Relaxed structures from a DFT study of Re on Mo's site in Mo (Im-3m)

They can include metastable forms and reference structures, such as a clean host or a free molecule. Learned potentials proposed many of the starting structures, and made any amorphous part.

A periodic cell (Mo127Re), relaxed in PBEsol:
128
Lattice="0 12.5188 0 12.5188 0 0 0 0 -12.5188" pbc="T T T"
Mo 1.563 1.573 -10.943
Mo 4.693 1.573 -10.945
Mo 7.825 1.573 -10.945
Mo 10.955 1.573 -10.943
Mo 1.565 4.702 -10.946
Mo 4.694 4.703 -10.946
Mo 7.824 4.703 -10.946
Mo 10.953 4.702 -10.946
Mo 1.564 7.835 -10.946
Mo 4.694 7.833 -10.946
Mo 7.824 7.832 -10.945
Mo 10.954 7.835 -10.946
Mo 1.563 10.965 -10.943
Mo 4.692 10.963 -10.946
Mo 7.826 10.962 -10.946
Mo 10.955 10.964 -10.943
Mo 0.001 3.112 -9.401
Mo 3.131 3.121 -9.401
Mo 6.261 3.122 -9.401
Mo 9.391 3.121 -9.401
Mo 0.001 6.251 -9.401
Mo 3.131 6.251 -9.401
Mo 6.261 6.251 -9.401
Mo 9.391 6.251 -9.402
Mo 0.002 9.388 -9.401
Mo 3.13 9.382 -9.402
Mo 6.261 9.382 -9.401
Mo 9.391 9.382 -9.402
Re 0.002 12.508 -9.406
Mo 3.124 12.511 -9.401
Mo 6.261 12.511 -9.401
Mo 9.399 12.511 -9.401
Mo 1.564 1.574 -7.815
Mo 4.693 1.574 -7.816
Mo 7.825 1.573 -7.816
Mo 10.954 1.574 -7.816
Mo 1.565 4.703 -7.815
Mo 4.694 4.703 -7.815
Mo 7.824 4.703 -7.815
Mo 10.953 4.703 -7.816
Mo 1.565 7.834 -7.816
Mo 4.695 7.833 -7.816
Mo 7.824 7.833 -7.816
Mo 10.954 7.834 -7.816
Mo 1.563 10.965 -7.816
Mo 4.693 10.963 -7.816
Mo 7.826 10.962 -7.816
Mo 10.955 10.964 -7.816
Mo 0.002 3.121 -6.272
Mo 3.133 3.123 -6.27
Mo 6.261 3.121 -6.272
Mo 9.39 3.123 -6.271
Mo 0.001 6.252 -6.271
Mo 3.131 6.251 -6.271
Mo 6.261 6.252 -6.272
Mo 9.391 6.251 -6.272
Mo 0.001 9.382 -6.273
Mo 3.133 9.379 -6.27
Mo 6.261 9.381 -6.272
Mo 9.389 9.379 -6.27
Mo 0.002 12.511 -6.282
Mo 3.131 12.511 -6.272
Mo 6.261 12.511 -6.272
Mo 9.391 12.511 -6.272
Mo 1.564 1.574 -4.686
Mo 4.694 1.574 -4.686
Mo 7.824 1.574 -4.686
Mo 10.953 1.574 -4.686
Mo 1.565 4.703 -4.686
Mo 4.694 4.703 -4.686
Mo 7.824 4.703 -4.686
Mo 10.953 4.703 -4.686
Mo 1.564 7.833 -4.686
Mo 4.694 7.833 -4.686
Mo 7.824 7.834 -4.686
Mo 10.953 7.833 -4.686
Mo 1.565 10.963 -4.687
Mo 4.694 10.962 -4.686
Mo 7.824 10.962 -4.686
Mo 10.954 10.962 -4.687
Mo 0.002 3.122 -3.142
Mo 3.131 3.122 -3.142
Mo 6.261 3.122 -3.141
Mo 9.391 3.122 -3.142
Mo 0.002 6.251 -3.142
Mo 3.131 6.251 -3.142
Mo 6.261 6.251 -3.142
Mo 9.391 6.252 -3.142
Mo 0.002 9.382 -3.142
Mo 3.131 9.381 -3.142
Mo 6.261 9.381 -3.142
Mo 9.391 9.382 -3.143
Mo 0.002 12.511 -3.143
Mo 3.131 12.511 -3.142
Mo 6.261 12.511 -3.142
Mo 9.391 12.511 -3.142
Mo 1.564 1.573 -1.554
Mo 4.694 1.573 -1.557
Mo 7.824 1.573 -1.556
Mo 10.953 1.573 -1.554
Mo 1.565 4.703 -1.557
Mo 4.693 4.703 -1.556
Mo 7.824 4.703 -1.556
Mo 10.953 4.703 -1.556
Mo 1.564 7.833 -1.557
Mo 4.694 7.833 -1.556
Mo 7.824 7.833 -1.556
Mo 10.954 7.832 -1.557
Mo 1.565 10.962 -1.554
Mo 4.694 10.962 -1.556
Mo 7.824 10.962 -1.556
Mo 10.953 10.962 -1.554
Mo 0.001 3.121 -0.012
Mo 3.133 3.124 -0.014
Mo 6.261 3.121 -0.012
Mo 9.389 3.124 -0.014
Mo 0.001 6.251 -0.012
Mo 3.131 6.251 -0.011
Mo 6.261 6.252 -0.012
Mo 9.391 6.251 -0.012
Mo 0.002 9.382 -0.012
Mo 3.134 9.378 -0.015
Mo 6.261 9.382 -0.012
Mo 9.388 9.378 -0.015
Mo 0.002 12.511 -0.007
Mo 3.131 12.511 -0.012
Mo 6.261 12.511 -0.012
Mo 9.391 12.511 -0.012
